Relaxed surfaces of CuLi2NbS4 (I-4)

Miller indices refer to the conventional cell with roughly a = 5.6 Å, c = 10.6 Å. A slab's termination, or an adsorbate's site, needn't be the most stable one. Unless it was free, the lattice is the bulk crystal's, which may come from another functional.

A (001) slab (6 Cu, 12 Li, 6 Nb and 24 S atoms), relaxed in r2SCAN with the first 20 atoms held:
48
Lattice="7.8866 0 0 0 7.8866 0 0 0 30.6491" pbc="T T F"
Cu 0 0 12.68
Li 3.943 0 12.68
Li 0 3.943 12.68
Cu 3.943 3.943 12.68
S 7.782 1.883 13.995
S 4.048 2.061 13.995
S 3.839 5.826 13.995
S 0.104 6.004 13.995
Li 1.972 1.972 15.325
Nb 5.915 1.972 15.325
Nb 1.972 5.915 15.325
Li 5.915 5.915 15.325
S 5.826 0.104 16.654
S 6.004 3.839 16.654
S 1.883 4.048 16.654
S 2.061 7.782 16.654
Li 0 0 17.969
Cu 3.943 0 17.969
Cu 0 3.943 17.969
Li 3.943 3.943 17.969
Li 0 0 7.831
S 0.171 2.142 8.631
S 7.716 5.745 8.631
S 3.848 1.92 8.709
S 4.039 5.967 8.709
Cu 3.943 0 9.884
Nb 1.981 2.005 9.995
Li 5.995 2.133 9.963
Li 1.892 5.754 9.963
Nb 5.906 5.882 9.995
S 1.925 0.044 11.267
S 5.962 7.842 11.267
S 2.047 3.817 11.412
S 5.839 4.07 11.412
S 0.075 2.044 19.262
S 7.811 5.843 19.262
S 3.868 1.941 19.363
S 4.019 5.946 19.363
Li 5.989 1.754 20.674
Nb 1.914 1.992 20.656
Cu 3.943 3.943 20.683
Nb 5.973 5.895 20.656
Li 1.898 6.132 20.674
S 2.066 3.928 21.947
S 5.82 3.959 21.947
S 1.836 0.267 22.021
S 6.051 7.62 22.021
Li 0 3.943 22.939

A (100) slab (8 Cu, 16 Li, 8 Nb and 32 S atoms), relaxed in r2SCAN:
64
Lattice="5.5766 0 0 0 21.1588 0 0 0 25.9118" pbc="T T F"
S 4.344 1.599 7.361
S 1.231 4.293 7.435
S 4.343 12.169 7.365
S 1.232 14.861 7.437
Li 5.432 5.919 8.642
Li 5.431 16.489 8.637
Nb 0.017 2.825 8.704
Nb 0.016 13.396 8.707
Li 3.05 0.372 8.929
Li 3.048 10.945 8.934
Cu 2.392 4.971 9.186
Cu 2.392 15.547 9.185
S 1.308 1.501 10.107
S 4.279 4.245 10.064
S 1.509 6.804 10.149
S 1.307 12.075 10.113
S 4.279 14.821 10.064
S 1.51 17.385 10.138
S 4.224 9.335 10.268
S 4.222 19.92 10.263
Cu 0.018 0.155 11.462
Nb 2.807 8.106 11.54
Cu 0.017 10.73 11.468
Nb 2.807 18.687 11.532
Li 2.792 2.842 11.56
Li 2.793 13.419 11.561
Li 0.04 5.542 11.692
Li 0.044 16.122 11.686
S 1.419 9.455 12.775
S 1.417 20.034 12.768
S 4.385 1.51 12.886
S 4.385 12.089 12.891
S 4.024 6.799 12.991
S 4.024 17.38 12.982
S 1.415 4.164 13.106
S 1.415 14.744 13.103
Li 2.792 0.251 14.183
Li 2.789 10.835 14.191
Nb 0.026 2.815 14.34
Li 0.04 8.131 14.317
Nb 0.025 13.397 14.34
Li 0.038 18.712 14.31
Cu 2.815 5.44 14.413
Cu 2.813 16.024 14.407
S 4.187 4.045 15.612
S 4.187 14.633 15.606
S 1.325 1.513 15.729
S 1.322 12.098 15.736
S 1.524 6.786 15.766
S 4.129 9.533 15.813
S 1.523 17.371 15.76
S 4.13 20.111 15.81
Cu 0.44 10.261 16.69
Cu 0.44 20.838 16.689
Li 5.36 5.658 16.945
Li 5.364 16.24 16.942
Li 2.979 0.624 17.235
Nb 2.815 8.109 17.17
Li 2.976 11.201 17.239
Nb 2.815 18.689 17.167
S 1.598 9.574 18.439
S 1.601 20.155 18.438
S 4.064 6.882 18.513
S 4.061 17.457 18.509

A (001) slab (3 Cu, 6 Li, 3 Nb and 12 S atoms), relaxed in r2SCAN with the first 8 atoms held:
24
Lattice="5.5766 0 0 0 5.5766 0 0 0 29.3333" pbc="T T F"
Cu 0 0 12.68
Li 2.788 2.788 12.68
S 4.172 1.257 13.995
S 1.405 4.319 13.995
Nb 2.788 0 15.325
Li 0 2.788 15.325
S 1.531 1.383 16.654
S 4.046 4.193 16.654
Li 0 0 7.85
S 4.118 1.57 8.51
S 1.459 4.007 8.51
Li 2.788 0 9.92
Nb 0 2.788 9.893
Cu 2.788 2.788 9.932
S 1.293 1.403 11.231
S 4.284 4.173 11.231
Cu 2.788 2.788 18.044
Li 0 0 18.136
S 4.139 1.495 19.297
S 1.437 4.082 19.297
Nb 0 2.788 20.648
Li 2.788 0 20.802
S 1.157 1.417 21.946
S 4.42 4.159 21.946

A (112) slab (4 Cu, 8 Li, 4 Nb and 16 S atoms), relaxed in r2SCAN with the first 12 atoms held:
32
Lattice="6.5978 0 0 0 7.8866 0 0 0 27.4218" pbc="T T F"
Li 4.241 0 12.843
Nb 0.942 1.972 12.843
Cu 4.241 3.943 12.843
Li 0.942 5.915 12.843
S 5.358 2.061 13.546
S 2.061 3.839 13.566
S 1.954 0.104 13.709
S 5.234 5.826 13.713
Cu 1.884 0 16.004
Li 5.183 1.972 16.004
Li 1.884 3.943 16.004
Nb 5.183 5.915 16.004
S 3.331 5.752 7.532
Li 6.528 3.972 9.734
Nb 3.283 5.902 9.689
Li 3.301 1.984 9.884
S 1.057 5.912 10.404
S 4.377 7.845 10.403
Cu 6.593 7.844 10.361
S 0.99 1.928 10.522
S 4.325 4.004 10.554
S 2.997 5.999 16.681
S 6.309 7.768 16.769
S 2.86 1.896 16.885
S 6.215 4.049 16.863
Cu 5.711 3.384 18.919
Li 5.86 0.313 19.123
Li 3.118 5.901 19.088
Nb 2.741 1.966 19.204
S 0.591 2.092 19.951
S 3.839 3.818 19.997
S 3.696 0.096 20.069

A (101) slab (6 Cu, 12 Li, 6 Nb and 24 S atoms), relaxed in r2SCAN with the first 20 atoms held:
48
Lattice="6.5978 0 0 -1.8842 10.1083 0 0 0 29.5797" pbc="T T F"
Li 0.942 2.637 12.323
Li 3.299 7.691 12.323
S 5.234 2.024 12.946
S 0.993 7.078 12.946
Li 4.241 4.176 13.557
Li 0 9.23 13.557
S 1.954 3.715 14.297
S 4.311 8.77 14.297
Nb 5.183 0.66 14.79
Nb 0.942 5.714 14.79
S 3.001 0.29 15.394
S 5.358 5.344 15.394
Cu 1.884 2.198 16.023
Cu 4.241 7.252 16.023
S -0.296 1.664 16.522
S 2.061 6.719 16.522
Li 5.183 3.736 17.256
Li 0.942 8.79 17.256
S 2.877 3.122 17.88
S -1.364 8.177 17.88
S 1.16 0.768 8
S 3.447 5.735 8.038
Li 3.519 0.519 8.614
Li 0.184 2.839 8.797
Li 2.297 7.409 9.191
S 4.472 2.52 9.385
S -0.052 7.628 9.356
Nb -1.051 9.59 9.829
Nb 3.362 4.492 9.862
S 3.274 9.268 10.312
S 1.14 4.243 10.467
Cu -0.028 6.143 11.101
Cu 4.181 1.085 11.186
S 1.979 0.513 11.554
S 4.393 5.618 11.602
Li 6.175 0.232 18.373
Li 1.904 5.257 18.507
S -0.382 4.806 19.218
S 2.072 9.877 19.297
Nb 2.763 1.746 19.738
Nb 5.092 6.77 19.707
S 0.562 1.336 20.338
S 2.922 6.511 20.346
Cu 5.657 2.989 20.353
Cu 1.32 8.067 20.36
Li 4.074 9.463 21.089
S 3.773 2.734 21.46
S -0.576 7.881 21.461
